Relaxed crystal structures

ScAg3 (Pmmn), relaxed in r2SCAN:
{"group": "Pmmn", "origin": 2, "cell": {"a": 4.853, "b": 5.895, "c": 5.057}, "sites": [["Sc", "2a", 0.25, 0.25, 0.1532], ["Ag", "2b", 0.25, 0.75, 0.1677], ["Ag", "4e", 0.25, 0.5028, 0.6611]]}

Sc4PtGa3 (Pmm2), relaxed in r2SCAN:
{"group": "Pmm2", "cell": {"a": 3.542, "b": 4.175, "c": 10.446}, "sites": [["Sc", "1a", 0, 0, 0], ["Sc", "1b", 0, 0.5, 0.3064], ["Sc", "1c", 0.5, 0, 0.5221], ["Sc", "1d", 0.5, 0.5, 0.7984], ["Pt", "1a", 0, 0, 0.7379], ["Ga", "1b", 0, 0.5, 0.5732], ["Ga", "1c", 0.5, 0, 0.2335], ["Ga", "1d", 0.5, 0.5, 0.0802]]}

Sc4PtGa3 (Im-3m), relaxed in r2SCAN:
{"group": "Im-3m", "cell": {"a": 6.657}, "sites": [["Sc", "8c", 0.25, 0.25, 0.25], ["Pt", "2a", 0, 0, 0], ["Ga", "6b", 0, 0.5, 0.5]]}

Sc4PtGa3 (I4/mmm), relaxed in r2SCAN:
{"group": "I4/mmm", "cell": {"a": 6.355, "c": 7.265}, "sites": [["Sc", "8f", 0.25, 0.25, 0.25], ["Pt", "2a", 0, 0, 0], ["Ga", "2b", 0, 0, 0.5], ["Ga", "4c", 0, 0.5, 0]]}
